Relaxed point defects in In4GeS4 (Pa-3)

Each is one defect in a periodic cell, named by the atoms that it adds and removes. Nearby atoms may have rearranged, and its site needn't be the most stable one. Unless it was free, the lattice is the bulk crystal's, which may come from another functional.

N in place of one Ge atom (Ge7In32NS32, charge +2, atomic moments summing to 0.6 μB), loosely relaxed in r2SCAN:
72
Lattice="12.3044 0 0 0 12.3044 0 0 0 12.3044" pbc="T T T"
In 6.771 8.928 0.377
In 12.066 2.634 0.539
In 9.596 11.229 0.512
In 9 5.663 0.57
S 7.18 11.354 0.929
S 11.38 5.053 0.983
S 9.185 8.231 0.97
N 1.519 1.391 1.229
Ge 4.802 7.428 1.227
S 9.859 1.565 1.531
S 0.892 9.51 2.028
S 5.209 3.039 2.065
In 0.867 12.001 2.513
In 2.74 2.693 2.588
In 3.325 8.995 2.704
S 10.511 12.266 2.685
In 5.597 5.445 2.754
S 2.11 5.164 2.954
S 8.199 5.318 3.026
S 4.099 11.423 3.005
In 11.929 5.432 3.391
In 6.634 11.581 3.355
In 9.035 8.016 3.485
In 8.972 2.93 3.784
S 6.864 9.13 4.057
S 11.444 3.084 4.179
Ge 7.358 1.239 4.982
Ge 11.059 7.355 4.973
S 0.924 11.52 5.018
S 2.981 2.105 5.083
S 2.976 8.259 5.116
S 5.193 5.229 5.197
In 2.747 5.72 5.365
In 3.368 11.908 5.404
In 0.646 9.1 5.605
In 5.334 2.787 5.707
In 6.803 9.492 6.589
In 11.645 3.342 6.693
In 8.896 0.401 6.966
In 9.536 6.48 6.95
S 9.208 10.177 6.984
S 11.349 0.893 7.118
S 9.207 3.971 7.096
S 7.102 7.057 7.076
Ge 1.274 4.944 7.411
Ge 4.865 11.081 7.403
S 5.172 3.092 8.232
S 0.89 9.328 8.156
In 2.743 3.43 8.94
In 0.438 6.946 8.892
In 3.329 9.629 8.928
In 5.652 0.725 8.989
S 4.015 7.155 9.182
S 8.189 0.872 9.34
S 10.218 7.009 9.3
S 2.06 1.002 9.357
In 9.525 9.448 9.393
In 11.856 0.73 9.534
In 6.52 6.885 9.489
In 8.887 3.308 9.557
S 7.102 9.249 10.183
S 11.317 3.013 10.386
Ge 11.154 10.882 10.806
Ge 7.369 4.884 10.979
S 5.165 0.946 11.447
S 3.026 4.084 11.391
S 0.893 7.071 11.355
S 3.105 10.337 11.393
In 3.325 6.598 11.545
In 2.701 0.59 11.776
In 0.788 9.497 11.815
In 5.41 3.385 11.858

Hg in place of one In atom (Ge8HgIn31S32, charge +1), loosely relaxed in r2SCAN:
72
Lattice="12.3044 0 0 0 12.3044 0 0 0 12.3044" pbc="T T T"
In 11.522 2.772 0.404
In 6.871 8.953 0.463
In 8.914 5.74 0.694
In 9.509 11.87 0.753
S 9.136 2.079 0.881
S 11.324 5.196 0.923
S 9.259 8.255 0.944
S 7.07 11.38 0.965
Ge 1.208 1.27 1.245
Ge 4.901 7.422 1.249
S 5.158 3.065 2.094
S 0.942 9.25 2.226
In 2.685 2.886 2.674
In 5.758 5.438 2.735
In 3.42 8.974 2.769
In 0.409 11.651 2.828
S 2.043 5.319 2.892
S 8.252 5.207 3.078
S 4.049 11.443 3.135
S 10.194 11.38 3.147
In 8.848 2.743 3.326
In 11.819 5.419 3.355
In 9.537 8.923 3.399
In 6.577 11.578 3.394
S 11.316 2.993 3.936
S 7.076 9.192 4.063
Ge 7.386 1.249 4.91
Ge 11.045 7.406 4.916
S 5.288 5.244 5.167
In 2.874 5.794 5.23
S 3.127 8.267 5.239
S 0.938 11.417 5.244
S 2.914 2.273 5.302
In 3.353 11.841 5.541
In 5.442 2.825 5.735
In 0.717 8.954 5.687
In 11.559 3.145 6.443
In 6.87 9.491 6.575
Ge 1.755 3.933 6.694
In 8.866 0.397 6.919
In 9.534 6.616 6.913
S 11.309 0.789 7.117
S 9.336 4.072 7.104
S 7.078 7.065 7.101
S 9.23 10.185 7.136
Ge 4.958 11.068 7.468
S 1.034 9.546 8.144
S 5.34 3.093 8.257
In 5.794 0.721 8.993
In 2.891 3.261 8.952
In 3.429 9.583 8.977
S 2.1 0.856 9.231
S 4.008 7.106 9.157
S 8.288 0.931 9.324
S 9.995 7.081 9.348
Hg 0.089 7.664 9.357
In 6.533 6.906 9.527
In 11.864 0.687 9.556
In 8.959 3.399 9.558
In 9.412 9.582 9.611
S 11.409 3.097 10.189
S 6.974 9.304 10.242
Ge 7.387 4.917 11.028
Ge 11.049 11.017 11.101
S 3.031 4.094 11.307
S 5.201 0.96 11.396
S 3.112 10.201 11.445
In 3.385 6.639 11.547
In 2.78 0.408 11.619
S 0.96 7.084 11.593
In 5.414 3.393 11.874
In 0.737 9.531 12.04

Hg in place of one In atom (Ge8HgIn31S32, charge +3), relaxed in r2SCAN:
72
Lattice="12.3044 0 0 0 12.3044 0 0 0 12.3044" pbc="T T T"
In 11.609 2.758 0.341
In 6.831 9 0.424
In 8.91 5.784 0.618
In 9.492 11.926 0.737
S 11.406 5.273 0.807
S 9.196 2.155 0.852
S 9.223 8.291 0.903
S 7.06 11.423 0.948
Ge 1.255 1.268 1.277
Ge 4.885 7.464 1.335
S 5.226 3.099 2.094
S 0.906 9.308 2.292
In 2.754 2.895 2.681
In 5.815 5.475 2.762
In 3.384 9.009 2.833
S 2.1 5.333 2.879
In 0.378 11.71 2.924
S 8.329 5.244 3.024
S 10.167 11.432 3.134
S 4.023 11.472 3.141
In 8.891 2.772 3.306
In 11.884 5.491 3.314
In 9.503 8.967 3.369
In 6.552 11.617 3.371
S 11.362 3.055 3.856
S 7.042 9.22 4.024
Ge 7.4 1.274 4.884
Ge 11.022 7.444 4.871
S 5.33 5.259 5.186
In 2.906 5.8 5.244
S 2.96 2.277 5.296
S 3.101 8.276 5.29
S 0.947 11.408 5.325
In 3.359 11.866 5.553
In 0.687 8.944 5.743
In 5.481 2.839 5.754
In 11.591 3.146 6.382
In 6.826 9.467 6.544
Ge 1.783 3.918 6.689
In 8.858 0.384 6.881
In 9.537 6.598 6.878
S 11.293 0.79 7.063
S 9.362 4.064 7.051
S 7.074 7.047 7.085
S 9.193 10.167 7.102
Ge 4.927 11.033 7.476
S 0.948 9.413 8.239
S 5.353 3.052 8.279
In 5.799 0.674 9.001
In 2.903 3.219 8.954
In 3.372 9.547 8.996
S 2.114 0.803 9.242
S 3.936 7.067 9.212
S 8.297 0.9 9.295
S 9.981 7.098 9.318
In 11.888 0.651 9.484
In 8.991 3.358 9.493
In 6.48 6.87 9.497
Hg 0.081 7.581 9.598
In 9.343 9.59 9.571
S 11.441 3.063 10.141
S 6.915 9.278 10.215
Ge 7.42 4.884 10.949
Ge 10.982 11.029 11.074
S 3.057 4.049 11.331
S 5.196 0.913 11.399
S 3.037 10.118 11.467
In 2.778 0.357 11.637
In 3.419 6.558 11.618
S 0.907 7.029 11.823
In 5.457 3.345 11.878
In 0.638 9.603 12.13

Hg in place of one In atom (Ge8HgIn31S32, charge -1), loosely relaxed in r2SCAN:
72
Lattice="12.3044 0 0 0 12.3044 0 0 0 12.3044" pbc="T T T"
In 11.561 2.766 0.448
In 6.887 8.927 0.459
In 8.931 5.723 0.745
In 9.53 11.88 0.75
S 11.357 5.21 0.941
S 9.17 2.089 0.951
S 9.275 8.244 0.957
S 7.097 11.364 0.952
Ge 1.232 1.236 1.238
Ge 4.914 7.383 1.27
S 5.301 3.028 2.092
S 0.952 9.168 2.089
Hg 2.693 2.688 2.688
In 5.719 5.379 2.776
In 3.402 8.884 2.792
In 0.446 11.56 2.763
S 2.093 5.3 3.027
S 8.252 5.249 3.134
S 4.069 11.337 3.062
S 10.222 11.358 3.123
In 8.886 2.794 3.401
In 11.925 5.439 3.364
In 9.554 8.914 3.413
In 6.577 11.588 3.385
S 11.339 3.067 4.064
S 7.107 9.21 4.085
Ge 7.387 1.271 4.912
Ge 11.073 7.399 4.909
S 5.22 5.214 5.217
S 3.141 8.248 5.248
S 0.939 11.359 5.208
S 3.023 2.095 5.298
In 2.777 5.716 5.377
In 3.364 11.924 5.433
In 5.374 2.772 5.718
In 0.752 8.931 5.723
In 11.582 3.388 6.574
In 6.891 9.543 6.604
In 8.926 0.456 6.887
In 9.538 6.605 6.891
S 11.363 0.954 7.095
S 9.201 4.088 7.109
S 7.104 7.109 7.106
S 9.271 10.237 7.115
Ge 1.27 4.91 7.382
Ge 4.903 11.073 7.395
S 0.958 9.271 8.248
S 5.25 3.131 8.251
In 5.721 0.745 8.932
In 2.793 3.403 8.884
In 0.457 6.884 8.926
In 3.412 9.557 8.917
S 2.094 0.955 9.171
S 4.084 7.109 9.209
S 8.242 0.961 9.275
S 10.24 7.113 9.267
In 11.881 0.755 9.529
In 6.602 6.891 9.539
In 8.914 3.415 9.558
In 9.562 9.563 9.564
S 11.36 3.127 10.226
S 7.112 9.267 10.241
Ge 7.393 4.909 11.073
Ge 11.077 11.075 11.071
S 3.063 4.067 11.339
S 5.203 0.941 11.36
S 0.955 7.093 11.361
S 3.124 10.226 11.362
In 2.761 0.448 11.563
In 3.386 6.575 11.588
In 5.435 3.365 11.922
In 0.754 9.526 11.878

Hg in place of one In atom (Ge8HgIn31S32, atomic moments summing to 0.6 μB), relaxed in r2SCAN:
72
Lattice="12.3044 0 0 0 12.3044 0 0 0 12.3044" pbc="T T T"
In 11.564 2.828 0.45
In 6.891 8.933 0.451
In 8.915 5.736 0.749
In 9.53 11.88 0.749
S 11.351 5.251 0.947
S 9.202 2.093 0.958
S 9.274 8.252 0.961
S 7.102 11.368 0.955
Ge 1.213 1.21 1.208
Ge 4.912 7.389 1.257
S 5.263 2.999 2.049
S 0.957 9.193 2.095
Hg 2.731 2.745 2.755
In 5.697 5.374 2.756
In 3.409 8.896 2.78
In 0.448 11.559 2.817
S 2.056 5.279 3.002
S 8.224 5.223 3.121
S 4.065 11.349 3.06
S 10.226 11.375 3.125
In 8.902 2.78 3.41
In 11.882 5.453 3.38
In 9.554 8.925 3.412
In 6.581 11.583 3.386
S 11.351 3.068 4.061
S 7.107 9.21 4.081
Ge 7.394 1.26 4.913
Ge 11.057 7.415 4.923
S 5.198 5.199 5.195
S 3.126 8.228 5.226
S 0.946 11.358 5.24
S 2.999 2.058 5.278
In 2.76 5.704 5.378
In 3.382 11.882 5.444
In 5.377 2.763 5.701
In 0.75 8.923 5.738
In 11.578 3.384 6.578
In 6.9 9.529 6.601
In 8.928 0.449 6.897
In 9.531 6.603 6.902
S 11.366 0.951 7.096
S 9.202 4.085 7.11
S 7.093 7.094 7.096
S 9.277 10.235 7.12
Ge 1.258 4.908 7.388
Ge 4.918 11.056 7.409
S 5.228 3.119 8.226
S 0.957 9.274 8.257
In 5.729 0.746 8.92
In 2.782 3.409 8.895
In 0.45 6.889 8.929
In 3.41 9.551 8.922
S 2.097 0.958 9.188
S 4.087 7.108 9.207
S 8.247 0.959 9.279
S 10.235 7.115 9.279
In 11.883 0.758 9.526
In 6.605 6.901 9.533
In 8.922 3.41 9.554
In 9.567 9.564 9.566
S 11.375 3.133 10.233
S 7.116 9.279 10.236
Ge 7.408 4.918 11.058
Ge 11.091 11.088 11.083
S 3.065 4.065 11.349
S 5.237 0.937 11.354
S 0.954 7.094 11.363
S 3.129 10.226 11.373
In 2.813 0.442 11.554
In 3.386 6.58 11.58
In 5.445 3.37 11.875
In 0.755 9.523 11.881

Hg in place of one In atom (Ge8HgIn31S32, charge +2, atomic moments summing to 0.7 μB), relaxed in r2SCAN:
72
Lattice="12.3044 0 0 0 12.3044 0 0 0 12.3044" pbc="T T T"
In 11.584 2.765 0.361
In 6.852 8.98 0.448
In 8.913 5.775 0.642
In 9.501 11.907 0.745
S 9.181 2.133 0.864
S 11.383 5.251 0.856
S 9.247 8.281 0.922
S 7.069 11.406 0.96
Ge 1.24 1.268 1.268
Ge 4.896 7.447 1.293
S 5.203 3.081 2.095
S 0.919 9.276 2.264
In 2.731 2.89 2.681
In 5.798 5.459 2.745
In 3.399 8.993 2.799
S 2.083 5.328 2.881
In 0.393 11.68 2.881
S 8.309 5.228 3.039
S 10.181 11.411 3.14
S 4.039 11.457 3.138
In 8.875 2.758 3.319
In 11.871 5.475 3.339
In 9.521 8.948 3.384
In 6.568 11.59 3.387
S 11.348 3.041 3.881
S 7.06 9.198 4.046
Ge 7.395 1.26 4.895
Ge 11.029 7.432 4.904
S 5.317 5.246 5.168
In 2.902 5.797 5.234
S 2.937 2.273 5.3
S 3.117 8.272 5.262
S 0.943 11.408 5.29
In 3.357 11.85 5.547
In 5.463 2.83 5.745
In 0.706 8.945 5.721
In 11.575 3.156 6.402
In 6.851 9.478 6.56
Ge 1.77 3.93 6.689
In 8.861 0.39 6.902
In 9.518 6.601 6.893
S 11.299 0.8 7.083
S 9.345 4.063 7.076
S 7.062 7.059 7.099
S 9.213 10.177 7.121
Ge 4.945 11.05 7.475
S 1 9.479 8.2
S 5.347 3.076 8.269
In 5.798 0.701 8.995
In 2.897 3.238 8.95
In 3.412 9.56 8.992
S 2.111 0.826 9.238
S 3.953 7.078 9.202
S 8.296 0.916 9.312
S 9.965 7.081 9.337
In 11.88 0.666 9.512
In 8.976 3.379 9.526
In 6.493 6.883 9.516
Hg 0.047 7.636 9.463
In 9.359 9.584 9.592
S 11.429 3.08 10.156
S 6.93 9.289 10.232
Ge 7.397 4.894 10.988
Ge 11 11.027 11.077
S 3.04 4.056 11.324
S 5.194 0.926 11.396
S 3.057 10.14 11.462
In 2.777 0.371 11.631
In 3.404 6.575 11.604
S 0.922 7.059 11.696
In 5.437 3.358 11.878
In 0.663 9.577 12.096

Mg in place of one In atom (Ge8In31MgS32, charge +3), loosely relaxed in r2SCAN:
72
Lattice="12.3044 0 0 0 12.3044 0 0 0 12.3044" pbc="T T T"
In 11.533 2.772 0.443
In 6.874 8.998 0.379
In 8.855 5.775 0.706
S 11.386 5.31 0.763
In 9.463 11.938 0.765
S 9.135 2.152 0.864
S 9.257 8.283 0.897
S 7.046 11.411 0.957
Ge 4.922 7.442 1.211
Ge 1.246 1.288 1.258
S 5.167 3.088 2.082
S 0.965 9.243 2.196
In 2.711 2.898 2.707
In 5.768 5.46 2.724
In 3.492 9.034 2.714
S 2.076 5.346 2.864
In 0.378 11.69 2.856
S 8.277 5.25 3.08
S 10.176 11.38 3.128
S 4.004 11.499 3.141
In 8.837 2.778 3.327
In 11.885 5.46 3.313
In 9.418 8.935 3.352
In 6.543 11.615 3.388
S 11.335 3.04 3.836
S 6.993 9.219 4.058
Ge 10.907 7.363 4.831
Ge 7.393 1.264 4.902
In 0.678 8.868 5.045
S 5.32 5.268 5.156
In 2.914 5.814 5.226
S 3.103 8.297 5.208
S 2.926 2.261 5.306
S 0.886 11.325 5.303
In 3.318 11.811 5.564
In 5.46 2.845 5.728
In 11.587 3.196 6.361
In 6.865 9.478 6.597
Ge 1.784 3.95 6.664
In 8.897 0.385 6.883
In 9.613 6.621 6.984
S 11.337 0.854 7.09
S 9.363 4.093 7.063
S 7.163 7.052 7.058
S 9.25 10.181 7.099
Ge 4.897 11.009 7.506
S 5.38 3.083 8.255
In 2.944 3.283 8.91
S 1.088 8.504 8.903
In 5.785 0.69 8.981
S 4.257 7.057 9.123
In 3.455 9.475 9.083
S 2.121 0.878 9.245
S 8.3 0.91 9.291
S 10.012 7.106 9.415
In 11.922 0.789 9.502
In 8.833 3.379 9.479
In 6.776 6.959 9.51
In 9.527 9.621 9.575
S 11.364 3.274 10.186
S 7.064 9.383 10.19
Mg 11.621 5.76 10.624
S 1.084 7.507 10.715
Ge 7.375 4.923 11.023
Ge 11.003 11.184 11.077
S 2.947 4.129 11.283
S 5.223 0.996 11.39
In 3.523 6.604 11.433
In 2.825 0.427 11.634
S 3.151 10.216 11.551
In 5.381 3.421 11.869
In 0.701 9.743 11.981

Mg in place of one In atom (Ge8In31MgS32, charge +2, atomic moments summing to 0.7 μB), relaxed in r2SCAN:
72
Lattice="12.3044 0 0 0 12.3044 0 0 0 12.3044" pbc="T T T"
In 11.574 2.765 0.377
In 6.858 8.967 0.432
In 8.92 5.761 0.653
In 9.504 11.884 0.735
S 9.17 2.11 0.859
S 11.366 5.231 0.863
S 9.247 8.27 0.929
S 7.064 11.396 0.945
Ge 1.235 1.261 1.263
Ge 4.883 7.446 1.282
S 5.192 3.089 2.091
S 0.92 9.263 2.213
In 2.721 2.888 2.678
In 5.79 5.466 2.747
In 3.388 8.991 2.793
S 2.077 5.325 2.881
In 0.398 11.651 2.861
S 8.293 5.22 3.049
S 10.185 11.407 3.133
S 4.035 11.456 3.137
In 8.871 2.753 3.307
In 11.856 5.472 3.326
In 9.523 8.946 3.389
In 6.565 11.59 3.374
S 11.34 3.034 3.885
S 7.063 9.205 4.049
Ge 7.389 1.258 4.89
Ge 11.043 7.431 4.9
S 5.311 5.251 5.175
In 2.894 5.801 5.23
S 2.938 2.271 5.298
S 3.106 8.275 5.261
S 0.943 11.399 5.276
In 3.356 11.84 5.548
In 5.462 2.832 5.743
In 0.7 8.952 5.768
In 11.577 3.143 6.398
In 6.846 9.476 6.565
Ge 1.776 3.918 6.684
In 8.864 0.392 6.895
In 9.54 6.608 6.899
S 11.305 0.788 7.08
S 9.356 4.066 7.078
S 7.085 7.053 7.086
S 9.212 10.18 7.105
Ge 4.934 11.036 7.483
S 5.354 3.071 8.265
S 0.951 9.336 8.264
In 2.909 3.235 8.95
In 5.795 0.692 8.997
In 3.371 9.549 8.978
S 2.111 0.828 9.234
S 3.991 7.079 9.191
S 8.294 0.916 9.303
S 10.08 7.094 9.318
Mg 0.103 7.445 9.403
In 11.883 0.671 9.51
In 8.974 3.379 9.526
In 6.532 6.883 9.507
In 9.427 9.562 9.568
S 11.429 3.081 10.164
S 6.988 9.281 10.22
Ge 7.407 4.898 10.993
Ge 11.025 11.019 11.077
S 3.036 4.07 11.317
S 5.206 0.945 11.399
S 3.104 10.169 11.451
In 2.788 0.387 11.63
In 3.38 6.602 11.589
S 0.926 7.092 11.577
In 5.434 3.379 11.873
In 0.71 9.561 12.028

Mg in place of one In atom (Ge8In31MgS32, charge +1), relaxed in r2SCAN:
72
Lattice="12.3044 0 0 0 12.3044 0 0 0 12.3044" pbc="T T T"
In 11.53 2.779 0.409
In 6.874 8.954 0.444
In 8.925 5.741 0.691
In 9.51 11.864 0.741
S 9.143 2.077 0.873
S 11.341 5.21 0.904
S 9.259 8.256 0.942
S 7.069 11.379 0.956
Ge 1.208 1.262 1.249
Ge 4.898 7.432 1.246
S 5.157 3.072 2.087
S 0.935 9.248 2.193
In 2.684 2.886 2.669
In 5.764 5.447 2.728
In 3.402 8.973 2.763
In 0.409 11.635 2.834
S 2.053 5.322 2.882
S 8.259 5.206 3.074
S 4.042 11.444 3.132
S 10.193 11.384 3.138
In 8.851 2.74 3.318
In 11.827 5.43 3.338
In 9.532 8.926 3.395
In 6.574 11.571 3.385
S 11.32 3.001 3.921
S 7.072 9.189 4.065
Ge 7.386 1.245 4.899
Ge 11.048 7.409 4.904
S 5.293 5.248 5.16
In 2.878 5.796 5.221
S 3.111 8.27 5.236
S 2.917 2.269 5.298
S 0.936 11.401 5.256
In 3.352 11.826 5.54
In 5.449 2.828 5.723
In 0.704 8.95 5.74
In 11.566 3.144 6.424
In 6.862 9.48 6.582
Ge 1.765 3.925 6.682
In 8.867 0.399 6.911
In 9.547 6.615 6.907
S 11.309 0.793 7.109
S 9.346 4.07 7.099
S 7.095 7.053 7.092
S 9.224 10.19 7.113
Ge 4.937 11.044 7.48
S 5.347 3.082 8.248
S 0.971 9.353 8.228
In 2.904 3.253 8.941
In 5.791 0.705 8.99
In 3.385 9.559 8.973
S 2.1 0.851 9.229
S 4.032 7.094 9.164
S 8.287 0.928 9.315
S 10.108 7.107 9.314
Mg 0.133 7.468 9.371
In 11.868 0.7 9.547
In 6.561 6.902 9.519
In 8.958 3.396 9.551
In 9.465 9.575 9.582
S 11.413 3.108 10.186
S 7.021 9.295 10.229
Ge 7.399 4.916 11.025
Ge 11.057 11.029 11.087
S 3.035 4.086 11.301
S 5.204 0.961 11.393
S 3.129 10.204 11.442
S 0.962 7.117 11.517
In 2.783 0.407 11.62
In 3.38 6.63 11.554
In 5.425 3.391 11.868
In 0.742 9.545 11.998

Mg in place of one In atom (Ge16In63MgS64, charge -1), relaxed in r2SCAN:
144
Lattice="12.3044 12.3044 0 12.3044 0 -12.3044 0 12.3044 -12.3044" pbc="T T T"
Ge 13.544 13.544 -23.361
In 15.052 15.058 -21.857
In 12.743 11.569 -21.816
In 18.003 17.709 -21.822
S 10.222 11.354 -21.48
S 20.528 17.5 -21.492
In 21.851 21.207 -21.208
S 11.36 15.325 -20.546
S 19.402 21.483 -20.526
Ge 23.362 19.694 -19.698
S 13.254 11.356 -19.381
S 15.346 14.361 -19.418
S 17.498 17.502 -19.397
S 15.428 20.51 -19.393
In 15.692 11.851 -19.2
In 15.035 17.954 -19.145
In 13.047 8.919 -18.899
In 17.712 15.077 -18.885
In 11.645 15.695 -18.011
In 19.187 21.83 -18.005
In 8.931 12.748 -17.712
In 21.83 18.893 -17.712
S 9.266 10.222 -17.506
S 11.357 13.245 -17.515
S 21.49 16.375 -17.503
S 19.399 19.393 -17.508
Ge 17.217 11.053 -17.208
Ge 17.2 23.352 -17.194
Ge 13.446 17.394 -17.129
S 13.255 9.261 -16.378
S 17.484 15.423 -16.376
In 14.987 15.759 -15.775
In 12.746 6.885 -15.681
In 15.707 9.545 -15.697
In 5.713 13.039 -15.682
In 17.999 13.056 -15.683
In 15.66 21.849 -15.7
Mg 12.625 19.393 -15.548
S 14.384 13.264 -15.432
S 16.376 19.406 -15.422
S 10.229 7.095 -15.335
S 8.23 13.252 -15.334
S 20.525 13.254 -15.331
S 10.181 19.407 -15.294
In 9.553 9.549 -15.055
In 11.873 13.043 -15.088
In 8.915 15.709 -15.077
In 18.877 19.199 -15.073
In 21.203 15.701 -15.05
S 11.349 3.105 -14.38
S 7.108 9.269 -14.378
S 19.378 9.282 -14.376
S 11.354 15.413 -14.375
Ge 11.064 11.062 -13.551
Ge 7.398 17.205 -13.554
Ge 19.693 17.214 -13.544
S 15.421 10.227 -13.252
S 15.328 16.365 -13.273
S 15.335 4.073 -13.249
S 13.25 7.096 -13.25
S 3.122 10.229 -13.238
S 5.206 13.246 -13.246
S 17.507 13.245 -13.244
S 13.239 19.406 -13.221
In 15.067 12.755 -13.06
In 15.637 18.884 -13.058
In 15.685 6.59 -13.038
In 2.77 12.736 -13.041
In 17.693 15.689 -12.758
In 13.047 9.531 -12.739
In 5.414 15.679 -12.743
In 13.053 21.807 -12.723
In 11.558 2.773 -11.856
In 6.89 8.915 -11.858
In 19.187 8.923 -11.861
In 11.558 15.067 -11.864
In 8.927 5.709 -11.56
In 9.532 11.854 -11.559
In 21.839 11.863 -11.563
In 8.925 18.009 -11.568
S 11.36 5.207 -11.354
S 7.096 11.352 -11.356
S 19.401 11.357 -11.356
S 21.483 14.382 -11.354
S 11.356 17.5 -11.356
S 9.264 20.53 -11.353
S 9.272 8.227 -11.344
S 9.179 14.374 -11.346
Ge 4.896 7.377 -11.087
Ge 13.544 13.537 -11.057
Ge 17.206 7.395 -11.047
S 13.246 9.172 -10.227
S 5.203 15.33 -10.226
S 17.506 15.333 -10.23
S 13.248 21.5 -10.191
In 3.4 8.886 -9.559
In 15.059 15.05 -9.553
In 5.712 5.41 -9.539
In 15.69 8.885 -9.519
In 12.748 11.549 -9.521
S 14.388 5.197 -9.269
S 4.076 11.335 -9.275
S 16.376 11.341 -9.266
S 14.38 17.501 -9.267
S 8.228 5.2 -9.182
S 10.227 11.344 -9.182
In 8.915 2.753 -8.898
In 11.869 5.409 -8.91
In 9.566 8.885 -8.882
In 6.593 11.554 -8.921
In 18.893 11.557 -8.923
In 8.894 15.048 -8.897
In 11.861 17.71 -8.927
S 7.104 9.178 -8.226
S 11.349 15.334 -8.226
Ge 7.399 1.238 -7.397
Ge 11.078 7.39 -7.356
Ge 7.387 13.538 -7.384
S 5.209 5.204 -7.102
S 3.122 8.22 -7.098
S 13.252 11.343 -7.096
S 15.341 14.378 -7.099
In 2.776 5.702 -6.891
In 15.68 11.852 -6.885
In 5.415 2.77 -6.593
In 13.067 8.904 -6.516
In 6.896 9.514 -5.705
In 11.562 15.671 -5.706
In 9.561 6.572 -5.361
In 8.916 12.731 -5.4
S 9.208 4.052 -5.212
S 7.104 7.084 -5.207
S 9.265 10.22 -5.187
S 11.352 13.24 -5.206
Ge 1.244 4.899 -4.906
S 5.203 3.117 -4.074
S 13.235 9.324 -4.036
In 2.754 3.393 -3.393
S 4.073 7.093 -3.113
S 14.381 13.251 -3.116
In 6.606 6.897 -2.774
In 11.86 13.022 -2.769
In 9.54 9.528 -2.732
Ge 11.066 11.041 -1.231

Mg in place of one In atom (Ge16In63MgS64, atomic moments summing to 0.5 μB), relaxed in r2SCAN:
144
Lattice="12.3044 12.3044 0 12.3044 0 -12.3044 0 12.3044 -12.3044" pbc="T T T"
Ge 13.549 13.54 -23.366
In 15.054 15.063 -21.865
In 18.034 17.712 -21.851
In 12.74 11.567 -21.824
S 10.222 11.356 -21.487
S 20.548 17.509 -21.499
In 21.857 21.207 -21.212
S 11.357 15.332 -20.559
S 19.404 21.48 -20.537
Ge 23.369 19.697 -19.702
S 13.248 11.364 -19.39
S 15.332 14.404 -19.398
S 17.541 17.518 -19.411
S 15.437 20.558 -19.419
In 15.121 18.06 -19.257
In 15.678 11.871 -19.187
In 13.053 8.925 -18.898
In 17.724 15.083 -18.894
In 11.519 15.65 -18.045
In 19.191 21.826 -18.018
In 8.914 12.728 -17.716
In 21.836 18.891 -17.717
S 9.268 10.214 -17.51
S 11.353 13.227 -17.516
S 21.488 16.372 -17.509
S 19.402 19.393 -17.508
Ge 13.61 17.093 -17.32
Ge 17.218 11.063 -17.206
Ge 17.21 23.355 -17.204
S 13.252 9.269 -16.378
S 17.518 15.433 -16.375
In 12.746 6.888 -15.685
In 15.705 9.543 -15.707
In 5.709 13.04 -15.68
In 18.024 13.047 -15.675
In 15.687 21.843 -15.703
In 15.083 15.704 -15.646
Mg 12.632 19.397 -15.502
S 14.383 13.259 -15.422
S 16.375 19.389 -15.425
S 10.228 7.09 -15.337
S 8.232 13.246 -15.337
S 20.541 13.247 -15.329
S 10.214 19.365 -15.33
In 9.549 9.54 -15.059
In 11.862 13.037 -15.078
In 8.905 15.698 -15.063
In 21.217 15.697 -15.057
In 18.89 19.192 -15.077
S 11.363 3.104 -14.388
S 7.1 9.267 -14.383
S 19.401 9.27 -14.391
S 11.359 15.418 -14.393
Ge 7.391 17.205 -13.554
Ge 11.059 11.05 -13.549
Ge 19.708 17.209 -13.549
S 15.336 4.07 -13.254
S 13.25 7.092 -13.251
S 15.427 10.216 -13.254
S 3.123 10.217 -13.247
S 5.209 13.239 -13.244
S 17.512 13.247 -13.241
S 15.346 16.379 -13.221
S 13.266 19.379 -13.213
In 15.684 6.587 -13.056
In 2.774 12.732 -13.048
In 15.079 12.733 -13.04
In 15.679 18.914 -13.038
In 13.048 9.524 -12.744
In 5.41 15.672 -12.744
In 17.73 15.68 -12.73
In 13.056 21.798 -12.724
In 11.563 2.768 -11.87
In 6.899 8.926 -11.863
In 19.203 8.922 -11.874
In 11.564 15.073 -11.871
In 8.928 5.714 -11.564
In 9.533 11.861 -11.562
In 21.841 11.851 -11.571
In 8.934 18.008 -11.578
S 11.36 5.205 -11.373
S 9.28 8.231 -11.355
S 7.098 11.361 -11.363
S 19.403 11.355 -11.366
S 9.185 14.379 -11.361
S 21.489 14.373 -11.37
S 11.365 17.503 -11.364
S 9.275 20.526 -11.358
Ge 4.915 7.401 -11.057
Ge 17.217 7.394 -11.072
Ge 13.549 13.544 -11.057
S 13.254 9.179 -10.227
S 5.205 15.33 -10.22
S 17.512 15.336 -10.213
S 13.259 21.497 -10.199
In 15.711 8.917 -9.571
In 5.717 5.414 -9.527
In 3.407 8.911 -9.54
In 12.744 11.557 -9.529
In 15.057 15.057 -9.548
S 14.378 5.215 -9.301
S 4.069 11.372 -9.265
S 16.377 11.366 -9.277
S 14.389 17.509 -9.276
S 8.235 5.2 -9.186
S 10.225 11.354 -9.182
In 8.9 2.747 -8.921
In 11.855 5.417 -8.939
In 9.555 8.902 -8.903
In 6.591 11.559 -8.929
In 18.898 11.554 -8.932
In 8.908 15.056 -8.91
In 11.871 17.711 -8.931
S 7.103 9.181 -8.232
S 11.357 15.332 -8.235
Ge 7.396 1.238 -7.404
Ge 11.068 7.393 -7.392
Ge 7.401 13.541 -7.397
S 5.208 5.203 -7.095
S 3.13 8.229 -7.09
S 13.253 11.356 -7.098
S 15.337 14.382 -7.098
In 2.775 5.711 -6.895
In 15.686 11.864 -6.89
In 5.412 2.77 -6.591
In 13.047 8.924 -6.574
In 6.895 9.523 -5.713
In 11.562 15.675 -5.716
In 9.54 6.596 -5.4
In 8.928 12.734 -5.403
S 9.171 4.068 -5.215
S 7.097 7.088 -5.221
S 9.271 10.217 -5.198
S 11.361 13.241 -5.214
Ge 1.243 4.902 -4.913
S 5.203 3.116 -4.073
S 13.271 9.238 -4.083
In 2.75 3.391 -3.4
S 4.08 7.093 -3.13
S 14.382 13.246 -3.121
In 6.601 6.889 -2.786
In 11.864 13.023 -2.777
In 9.557 9.508 -2.75
Ge 11.073 11.031 -1.244
